Relaxed structures from a DFT study of Hf on Zr's site next to interstitial H in ZrO2 (P21/c)

They can include metastable forms, forms that only their symmetry keeps from distorting, and reference structures, such as a clean host or a free molecule. Many lattices were held, and may come from another functional. Learned potentials proposed many of the starting structures, and made any amorphous part.

A supercell with the defect (1 H, 1 Hf, 48 O and 23 Zr atoms, charge +1), relaxed in r2SCAN:
73
Lattice="-6.0151 5.2249 5.2704 -6.0151 -5.2249 5.2704 3.43 0 10.5114" pbc="T T T"
O -3.508 0.797 3.51
Zr -1.699 -0.127 3.696
Zr -4.68 2.387 4.169
O -2.897 -1.902 4.285
O -1.09 1.296 5.14
O -5.753 -1.296 5.366
O -0.688 -1.256 5.364
O -5.765 3.949 5.374
O -3.96 -3.455 6.057
O -3.944 1.767 6.098
Zr -2.187 -2.428 6.421
Zr -2.194 2.832 6.365
Zr -5.113 0.219 6.79
Zr 0.037 0.218 6.78
O -3.362 -0.859 7.003
O -6.688 -3.877 7.791
O -1.538 1.341 7.766
O -6.706 1.36 7.799
O -1.057 -1.356 8.012
O -6.209 -1.338 8.005
O -6.188 3.887 8.015
O -4.36 -4.352 8.708
O -9.521 0.916 8.735
O -4.365 0.857 8.703
O 0.775 0.855 8.709
Zr 2.498 -0.252 8.976
Zr -7.785 -0.227 9.008
Zr -2.615 -0.205 8.985
H -8.525 2.552 9.095
Zr -5.521 -2.809 9.425
Zr -5.529 2.391 9.427
O -8.956 -1.76 9.699
O -3.79 -1.742 9.689
O -3.808 3.478 9.705
O -7.146 1.286 10.416
O -1.968 1.263 10.401
O -6.633 -1.254 10.638
O -1.477 -1.268 10.64
O -4.79 -3.478 11.343
O -4.801 1.744 11.341
O 0.342 1.756 11.366
Zr -3.059 -2.394 11.619
Zr -3.049 2.822 11.626
Zr -0.813 0.196 12.05
Zr -11.105 0.211 12.061
Zr -5.969 0.213 12.058
O -9.376 -0.851 12.335
O -4.236 -0.865 12.33
O 0.946 -0.848 12.311
O -4.255 4.341 12.33
O -2.381 1.331 13.04
O -2.423 -3.892 13.061
O -7.555 1.34 13.058
O -1.918 -1.38 13.272
O -7.066 -1.349 13.279
O -1.918 3.874 13.264
O -5.228 0.859 13.979
Zr -3.492 -0.215 14.248
Zr -8.641 -0.225 14.276
Hf -1.414 -2.88 14.681
Zr -6.407 -2.833 14.689
Zr -6.408 2.385 14.704
O -4.661 -1.755 14.972
O -4.669 3.455 14.961
O -2.871 -3.98 15.674
O -7.986 1.263 15.692
O -2.827 1.251 15.673
O -7.498 -1.269 15.91
O -5.657 1.75 16.618
Zr -3.945 -2.381 16.892
Zr -3.905 2.832 16.872
Zr -6.843 0.224 17.325
O -5.109 -0.856 17.604

A supercell with the defect (1 H, 1 Hf, 48 O and 23 Zr atoms, charge +1), relaxed in HSE06:
73
Lattice="-6.0151 5.2249 5.2704 -6.0151 -5.2249 5.2704 3.43 0 10.5114" pbc="T T T"
O -3.494 0.82 3.483
Zr -1.697 -0.127 3.69
Zr -4.677 2.385 4.17
O -2.901 -1.891 4.304
O -1.079 1.297 5.13
O -5.766 -1.297 5.374
O -0.698 -1.254 5.373
O -5.776 3.947 5.382
O -3.949 -3.474 6.043
O -3.93 1.745 6.076
Zr -2.186 -2.429 6.422
Zr -2.197 2.835 6.363
Zr -5.109 0.221 6.79
Zr 0.04 0.221 6.779
O -3.372 -0.88 7.024
O -6.679 -3.882 7.784
O -1.528 1.337 7.757
O -6.69 1.358 7.789
O -1.069 -1.357 8.02
O -6.221 -1.338 8.012
O -6.197 3.888 8.023
O -4.348 -4.333 8.689
O -9.507 0.935 8.715
O -4.353 0.874 8.683
O 0.785 0.873 8.688
Zr 2.493 -0.253 8.974
Zr -7.786 -0.228 9.007
Zr -2.618 -0.209 8.983
H -8.533 2.566 9.112
Zr -5.517 -2.812 9.426
Zr -5.523 2.387 9.427
O -8.968 -1.738 9.722
O -3.802 -1.723 9.709
O -3.82 3.497 9.726
O -7.133 1.29 10.407
O -1.956 1.264 10.391
O -6.644 -1.254 10.646
O -1.489 -1.27 10.648
O -4.779 -3.496 11.322
O -4.789 1.724 11.32
O 0.352 1.739 11.344
Zr -3.064 -2.391 11.617
Zr -3.052 2.825 11.626
Zr -11.1 0.212 12.064
Zr -5.964 0.214 12.058
Zr -0.809 0.2 12.051
O -4.249 -0.884 12.35
O 0.936 -0.867 12.33
O -4.267 4.322 12.35
O -9.389 -0.873 12.358
O -2.371 1.33 13.032
O -2.412 -3.894 13.053
O -7.544 1.338 13.051
O -1.933 -1.377 13.279
O -7.078 -1.348 13.287
O -1.931 3.874 13.271
O -5.217 0.878 13.957
Zr -3.497 -0.217 14.246
Zr -8.644 -0.227 14.276
Hf -1.413 -2.884 14.683
Zr -6.405 -2.836 14.688
Zr -6.404 2.381 14.707
O -4.675 -1.735 14.991
O -4.682 3.475 14.982
O -2.862 -3.979 15.667
O -7.974 1.265 15.686
O -2.814 1.253 15.664
O -7.51 -1.269 15.917
O -5.644 1.728 16.596
Zr -3.952 -2.378 16.89
Zr -3.907 2.835 16.87
Zr -6.839 0.226 17.327
O -5.122 -0.875 17.626

A supercell with the defect (1 H, 1 Hf, 48 O and 23 Zr atoms, charge +1), relaxed in PBEsol:
73
Lattice="-6.0151 5.2249 5.2704 -6.0151 -5.2249 5.2704 3.43 0 10.5114" pbc="T T T"
O -3.499 0.807 3.497
Zr -1.696 -0.137 3.694
Zr -4.682 2.38 4.169
O -2.893 -1.904 4.296
O -1.089 1.295 5.138
O -5.758 -1.293 5.368
O -0.689 -1.254 5.367
O -5.767 3.949 5.376
O -3.954 -3.463 6.052
O -3.935 1.757 6.087
Zr -2.184 -2.421 6.421
Zr -2.192 2.84 6.363
Zr -5.114 0.227 6.791
Zr 0.035 0.226 6.78
O -3.37 -0.869 7.016
O -6.686 -3.879 7.79
O -1.536 1.341 7.765
O -6.699 1.359 7.796
O -1.06 -1.355 8.014
O -6.213 -1.339 8.006
O -6.189 3.886 8.017
O -4.352 -4.345 8.701
O -9.504 0.935 8.723
O -4.358 0.865 8.695
O 0.782 0.863 8.699
Zr 2.5 -0.26 8.975
Zr -7.781 -0.233 9.007
Zr -2.614 -0.212 8.985
H -8.541 2.513 9.112
Zr -5.523 -2.818 9.426
Zr -5.529 2.385 9.429
O -8.965 -1.748 9.708
O -3.799 -1.733 9.699
O -3.814 3.486 9.714
O -7.141 1.286 10.414
O -1.965 1.263 10.4
O -6.636 -1.253 10.639
O -1.481 -1.267 10.641
O -4.785 -3.485 11.335
O -4.794 1.738 11.334
O 0.348 1.75 11.356
Zr -3.059 -2.385 11.617
Zr -3.046 2.831 11.626
Zr -11.106 0.218 12.063
Zr -5.97 0.22 12.057
Zr -0.815 0.205 12.05
O -9.384 -0.861 12.345
O -4.244 -0.871 12.337
O 0.938 -0.855 12.319
O -4.262 4.333 12.338
O -2.379 1.334 13.039
O -2.42 -3.892 13.057
O -7.552 1.341 13.057
O -1.924 -1.375 13.271
O -7.068 -1.349 13.279
O -1.92 3.875 13.265
O -5.223 0.867 13.97
Zr -3.494 -0.219 14.247
Zr -8.638 -0.232 14.274
Hf -1.419 -2.88 14.681
Zr -6.409 -2.84 14.688
Zr -6.41 2.379 14.704
O -4.668 -1.748 14.979
O -4.676 3.463 14.97
O -2.872 -3.982 15.674
O -7.983 1.264 15.691
O -2.824 1.252 15.67
O -7.499 -1.267 15.91
O -5.649 1.742 16.607
Zr -3.944 -2.375 16.891
Zr -3.902 2.84 16.874
Zr -6.843 0.233 17.323
O -5.118 -0.863 17.613

A supercell with the defect (1 H, 1 Hf, 48 O and 23 Zr atoms, charge +1), relaxed in RPBE:
73
Lattice="-6.0151 5.2249 5.2704 -6.0151 -5.2249 5.2704 3.43 0 10.5114" pbc="T T T"
O -3.528 0.762 3.542
Zr -1.698 -0.128 3.694
Zr -4.682 2.384 4.169
O -2.88 -1.923 4.257
O -1.103 1.291 5.147
O -5.746 -1.286 5.363
O -0.675 -1.253 5.356
O -5.751 3.954 5.367
O -3.974 -3.426 6.088
O -3.962 1.797 6.128
Zr -2.182 -2.423 6.421
Zr -2.192 2.834 6.365
Zr -5.113 0.221 6.792
Zr 0.035 0.22 6.78
O -3.344 -0.831 6.976
O -6.699 -3.87 7.797
O -1.551 1.345 7.774
O -6.719 1.365 7.807
O -1.043 -1.358 8.005
O -6.197 -1.341 8
O -6.177 3.883 8.008
O -4.38 -4.386 8.74
O -4.384 0.827 8.734
O 0.754 0.823 8.739
O -9.539 0.881 8.765
Zr 2.501 -0.254 8.976
Zr -7.782 -0.232 9.008
Zr -2.611 -0.207 8.985
H -8.503 2.515 9.087
Zr -5.524 -2.812 9.426
Zr -5.531 2.389 9.429
O -8.936 -1.794 9.666
O -3.77 -1.773 9.658
O -3.787 3.445 9.674
O -7.157 1.28 10.423
O -1.981 1.259 10.409
O -6.621 -1.251 10.632
O -1.466 -1.262 10.632
O -4.812 -3.446 11.374
O -4.822 1.778 11.373
O 0.32 1.789 11.398
Zr -3.059 -2.389 11.618
Zr -3.045 2.825 11.627
Zr -11.106 0.214 12.062
Zr -5.974 0.216 12.058
Zr -0.817 0.199 12.051
O -9.356 -0.819 12.303
O -4.218 -0.831 12.298
O 0.965 -0.813 12.276
O -4.235 4.373 12.298
O -2.394 1.337 13.048
O -2.44 -3.889 13.062
O -7.567 1.346 13.067
O -7.054 -1.353 13.272
O -1.909 -1.379 13.261
O -1.905 3.871 13.258
O -5.25 0.826 14.011
Zr -3.492 -0.215 14.249
Zr -8.639 -0.227 14.275
Hf -1.418 -2.879 14.683
Zr -6.41 -2.835 14.689
Zr -6.411 2.383 14.705
O -4.642 -1.788 14.94
O -4.647 3.421 14.928
O -2.886 -3.985 15.683
O -2.84 1.249 15.68
O -7.999 1.259 15.698
O -7.485 -1.264 15.903
O -5.677 1.785 16.65
Zr -3.945 -2.377 16.892
Zr -3.901 2.836 16.872
Zr -6.846 0.227 17.325
O -5.089 -0.822 17.571
